Relaxed crystal structures

HfFe3B2 (P6/mmm), relaxed in r2SCAN:
{"group": "P6/mmm", "cell": {"a": 4.787, "c": 3.192}, "sites": [["Hf", "1a", 0, 0, 0], ["Fe", "3g", 0.5, 0, 0.5], ["B", "2c", "1/3", "2/3", 0]]}

HfFe3B2 (P6/mmm), no spin, relaxed in r2SCAN:
{"group": "P6/mmm", "cell": {"a": 4.927, "c": 2.899}, "sites": [["Hf", "1a", 0, 0, 0], ["Fe", "3g", 0.5, 0, 0.5], ["B", "2c", "1/3", "2/3", 0]]}

HfBe3B2 (P6/mmm), relaxed in r2SCAN:
{"group": "P6/mmm", "cell": {"a": 4.413, "c": 3.206}, "sites": [["Hf", "1a", 0, 0, 0], ["Be", "3g", 0.5, 0, 0.5], ["B", "2c", "1/3", "2/3", 0]]}

NbOs3B2 (P6/mmm), relaxed in r2SCAN:
{"group": "P6/mmm", "cell": {"a": 5.458, "c": 2.906}, "sites": [["Nb", "1a", 0, 0, 0], ["Os", "3g", 0.5, 0, 0.5], ["B", "2c", "1/3", "2/3", 0]]}

VCo3B2 (P6/mmm), relaxed in r2SCAN:
{"group": "P6/mmm", "cell": {"a": 4.727, "c": 2.94}, "sites": [["V", "1a", 0, 0, 0], ["Co", "3g", 0.5, 0, 0.5], ["B", "2c", "1/3", "2/3", 0]]}

VCo3B2 (P6/mmm), no spin, relaxed in r2SCAN:
{"group": "P6/mmm", "cell": {"a": 4.733, "c": 2.878}, "sites": [["V", "1a", 0, 0, 0], ["Co", "3g", 0.5, 0, 0.5], ["B", "2c", "1/3", "2/3", 0]]}
